Relaxed structures from a DFT study of gaseous IrO3; name: iridium trioxide

They can include metastable forms and fragments. An ion may have rearranged or come apart. Learned potentials proposed many of the starting structures.

The neutral form of IrO3 (1 Ir and 3 O atoms, doublet), relaxed in ωB97X-D3(BJ):
4
pbc="F F F"
Ir 0.033 -0.039 -0.044
O 0.841 -1.016 -1.142
O -0.048 1.666 -0.134
O -0.826 -0.611 1.32

The cation of IrO3 (1 Ir and 3 O atoms, charge +1, singlet), relaxed in ωB97X-D3(BJ):
4
pbc="F F F"
Ir 0 -0.001 0
O -0.125 -0.932 1.368
O 1.492 0.329 -0.648
O -1.368 0.604 -0.719

The anion of IrO3 (1 Ir and 3 O atoms, charge -1, triplet), relaxed in ωB97X-D3(BJ):
4
pbc="F F F"
Ir 0 0 0.001
O 0.834 -1.012 -1.141
O 0.013 1.727 -0.2
O -0.848 -0.715 1.34
